Relaxed structures: R-3m Ge4As2Te7(0001) on P21/c TaON(100)

5 cells of Ge4As2Te7(0001) on 3 of TaON(100), with [10-10] along [011]; the film is strained by +5.0% and +0.1% in the plane and −1.7% along its normal. The learned potential PET-MAD placed the film on the substrate, for up to three pairs of terminations. DFT then relaxed up to 6 Å on each side of the interface, with the rest of the substrate held and the rest of the film rigid, and the same atoms of each slab alone.

The interface (10 As, 20 Ge, 48 N, 48 O, 48 Ta and 35 Te atoms), relaxed in r2SCAN+rVV10:
209
Lattice="5.0313 5.1739 0 -10.0627 5.1739 0 0 0 56" pbc="T T F"
O -3.683 2.797 7.088
O 1.349 2.797 7.088
O -8.894 5.383 7.088
O -3.862 5.383 7.088
O 1.169 5.383 7.088
O -3.683 7.971 7.088
Ta -4.674 3.987 8.233
Ta 0.358 3.987 8.233
Ta -7.905 6.575 8.23
Ta -2.874 6.575 8.23
Ta 2.157 6.575 8.23
Ta -4.674 9.161 8.233
N -1.252 2.757 8.823
N -6.296 5.346 8.821
N -1.265 5.346 8.821
N 3.767 5.346 8.821
N -6.283 7.931 8.823
N -1.252 7.931 8.823
N -3.812 2.645 9.576
N 1.22 2.645 9.576
N -8.768 5.233 9.575
N -3.737 5.233 9.575
N 1.295 5.233 9.575
N -3.812 7.819 9.576
Ta -0.277 1.399 10.19
Ta -7.27 3.986 10.188
Ta -2.238 3.986 10.188
Ta 2.793 3.986 10.188
Ta -5.309 6.573 10.19
Ta -0.277 6.573 10.19
O -1.636 2.288 11.316
O -5.911 4.876 11.315
O -0.88 4.875 11.315
O 4.152 4.875 11.315
O -6.667 7.462 11.316
O -1.636 7.462 11.316
O 0.857 1.373 11.969
O -3.372 3.96 11.967
O 1.659 3.96 11.967
O -4.174 6.547 11.969
O 0.858 6.547 11.969
O -3.372 9.134 11.967
Ta -2.74 2.242 13.072
Ta -4.807 4.829 13.072
Ta 0.225 4.829 13.072
Ta -7.772 7.416 13.072
Ta -2.74 7.416 13.072
Ta -4.807 10.003 13.072
N -1.29 0.995 13.804
N -6.257 3.582 13.804
N -1.226 3.582 13.804
N -6.321 6.169 13.804
N -1.29 6.169 13.804
N -6.257 8.756 13.804
N -3.805 3.473 14.363
N 1.226 3.473 14.363
N -8.773 6.06 14.363
N -3.742 6.06 14.363
N 1.29 6.06 14.363
N -3.805 8.647 14.363
Ta -0.225 2.226 15.094
Ta -7.322 4.813 15.094
Ta -2.291 4.813 15.094
Ta 2.74 4.813 15.094
Ta -5.256 7.4 15.094
Ta -0.225 7.4 15.094
O -0.864 0.496 16.218
O -1.652 3.083 16.218
O -5.895 5.67 16.218
O -0.864 5.67 16.218
O -6.683 8.257 16.218
O -1.652 8.257 16.218
O -4.168 2.208 16.836
O 0.864 2.208 16.836
O -8.411 4.795 16.836
O -3.379 4.795 16.836
O 1.652 4.795 16.836
O -4.168 7.382 16.836
Ta 0.225 0.478 17.96
Ta -2.74 3.065 17.96
Ta 2.291 3.065 17.96
Ta -4.807 5.652 17.96
Ta 0.225 5.652 17.96
Ta -2.74 8.239 17.96
N -1.29 1.818 18.692
N -6.257 4.405 18.692
N -1.226 4.405 18.692
N 3.805 4.405 18.692
N -6.321 6.992 18.692
N -1.29 6.992 18.692
N 1.29 1.709 19.251
N -3.805 4.296 19.251
N 1.226 4.296 19.251
N -3.742 6.883 19.251
N 1.29 6.883 19.251
N -3.805 9.47 19.251
Ta -5.256 3.049 19.982
Ta -0.225 3.049 19.982
Ta -7.322 5.636 19.982
Ta -2.291 5.636 19.982
Ta 2.74 5.636 19.982
Ta -5.256 8.223 19.982
O -0.854 1.323 21.096
O -6.691 3.908 21.097
O -1.657 3.91 21.098
O 3.367 3.905 21.093
O -5.885 6.49 21.096
O -0.859 6.496 21.099
O -4.155 3.02 21.735
O 0.878 3.018 21.741
O -8.418 5.609 21.742
O -3.39 5.606 21.736
O 1.636 5.606 21.739
O -4.155 8.195 21.735
Ta 0.27 1.308 22.86
Ta -2.782 3.893 22.857
Ta 2.246 3.89 22.861
Ta -4.768 6.475 22.853
Ta 0.258 6.479 22.859
Ta -2.772 9.064 22.857
N -1.276 2.655 23.479
N -6.262 5.234 23.493
N -1.232 5.236 23.487
N 3.807 5.234 23.454
N -6.326 7.816 23.469
N -1.278 7.829 23.484
N -3.738 2.543 24.213
N 1.288 2.545 24.244
N -8.829 5.134 24.229
N -3.81 5.132 24.213
N 1.218 5.131 24.224
N -3.739 7.72 24.202
Ta -2.173 1.321 24.796
Ta -5.373 3.911 24.844
Ta -0.365 3.913 24.839
Ta -7.184 6.496 24.829
Ta -2.174 6.508 24.823
Ta -5.375 9.088 24.797
O -1.514 4.987 25.944
O 3.563 4.977 25.918
O -6.029 7.576 25.922
O -1.126 2.413 25.956
O -6.464 5 25.971
O -1.064 7.569 25.953
Te -4.06 4.041 28.382
Te 0.088 5.026 28.448
Te -3.184 8.22 28.425
Te -7.26 7.238 28.614
Te -1.041 1.001 28.67
As -1.844 3.592 29.904
As -0.917 7.831 29.9
As -4.907 6.801 29.983
As 2.167 4.678 30.097
As -8.931 5.814 30.186
Te -6.423 4.604 31.835
Te 0.572 2.649 31.949
Te -2.419 5.691 31.852
Te 1.587 6.765 31.893
Te -5.43 8.747 31.896
Ge -1.204 1.031 33.529
Ge -4.223 4.136 33.529
Ge -0.198 5.17 33.529
Ge -7.242 7.24 33.529
Ge -3.217 8.275 33.529
Te -1.758 3.193 35.315
Te 2.267 4.227 35.315
Te -8.802 5.262 35.315
Te -4.777 6.297 35.315
Te -0.752 7.332 35.315
Ge 0.473 2.736 36.986
Ge -6.571 4.806 36.986
Ge -2.545 5.841 36.986
Ge 1.48 6.875 36.986
Ge -5.564 8.945 36.986
Te -1.076 0.764 38.739
Te -4.095 3.869 38.739
Te -0.07 4.904 38.739
Te -7.114 6.973 38.739
Te -3.089 8.008 38.739
Ge -1.872 3.42 40.456
Ge 2.153 4.455 40.456
Ge -8.916 5.49 40.456
Ge -4.891 6.525 40.456
Ge -0.866 7.559 40.456
Te 0.603 2.498 42.169
Te -6.441 4.567 42.169
Te -2.416 5.602 42.169
Te 1.609 6.637 42.169
Te -5.435 8.706 42.169
Ge -1.215 1.013 43.932
Ge -4.234 4.117 43.932
Ge -0.209 5.152 43.932
Ge -7.253 7.222 43.932
Ge -3.228 8.256 43.932
Te -1.775 3.166 45.585
Te 2.25 4.201 45.585
Te -8.819 5.235 45.585
Te -4.794 6.27 45.585
Te -0.769 7.305 45.585
As 0.397 2.652 47.403
As -6.647 4.722 47.403
As -2.622 5.757 47.403
As 1.403 6.792 47.403
As -5.641 8.861 47.403
Te -1.133 0.711 48.897
Te -4.152 3.815 48.897
Te -0.126 4.85 48.897
Te -7.17 6.92 48.897
Te -3.145 7.954 48.897

The strained slab of R-3m Ge4As2Te7(0001) alone (10 As, 20 Ge and 35 Te atoms), relaxed in r2SCAN+rVV10:
65
Lattice="5.0313 5.1739 0 -10.0627 5.1739 0 0 0 33.6" pbc="T T F"
Te -1.061 0.969 6.605
Te -4.08 4.073 6.604
Te -0.057 5.108 6.604
Te -7.101 7.178 6.605
Te -3.075 8.211 6.605
As -1.874 3.665 8.105
As 2.151 4.7 8.105
As -8.917 5.734 8.106
As -4.893 6.769 8.105
As -0.867 7.804 8.105
Te 0.621 2.584 9.965
Te -6.423 4.653 9.966
Te -2.398 5.689 9.965
Te 1.627 6.723 9.966
Te -5.417 8.793 9.966
Ge -1.181 1.028 11.614
Ge -4.2 4.133 11.614
Ge -0.175 5.167 11.614
Ge -7.219 7.237 11.614
Ge -3.194 8.272 11.614
Te -1.735 3.189 13.399
Te 2.29 4.224 13.399
Te -8.779 5.259 13.399
Te -4.754 6.294 13.399
Te -0.729 7.329 13.399
Ge 0.496 2.733 15.071
Ge -6.548 4.803 15.071
Ge -2.523 5.838 15.071
Ge 1.502 6.872 15.071
Ge -5.541 8.942 15.071
Te -1.054 0.761 16.823
Te -4.072 3.866 16.823
Te -0.047 4.9 16.823
Te -7.091 6.97 16.823
Te -3.066 8.005 16.823
Ge -1.849 3.417 18.54
Ge 2.176 4.452 18.54
Ge -8.893 5.487 18.54
Ge -4.868 6.521 18.54
Ge -0.843 7.556 18.54
Te 0.626 2.494 20.253
Te -6.418 4.564 20.253
Te -2.393 5.599 20.253
Te 1.632 6.634 20.253
Te -5.412 8.703 20.253
Ge -1.192 1.01 22.016
Ge -4.211 4.114 22.016
Ge -0.186 5.149 22.016
Ge -7.23 7.218 22.016
Ge -3.205 8.253 22.016
Te -1.752 3.163 23.67
Te 2.273 4.197 23.67
Te -8.796 5.232 23.67
Te -4.771 6.267 23.67
Te -0.746 7.302 23.67
As 0.42 2.649 25.488
As -6.624 4.719 25.488
As -2.599 5.754 25.488
As 1.426 6.788 25.488
As -5.618 8.858 25.488
Te -1.11 0.708 26.981
Te -4.129 3.812 26.981
Te -0.104 4.847 26.981
Te -7.147 6.917 26.981
Te -3.122 7.951 26.981
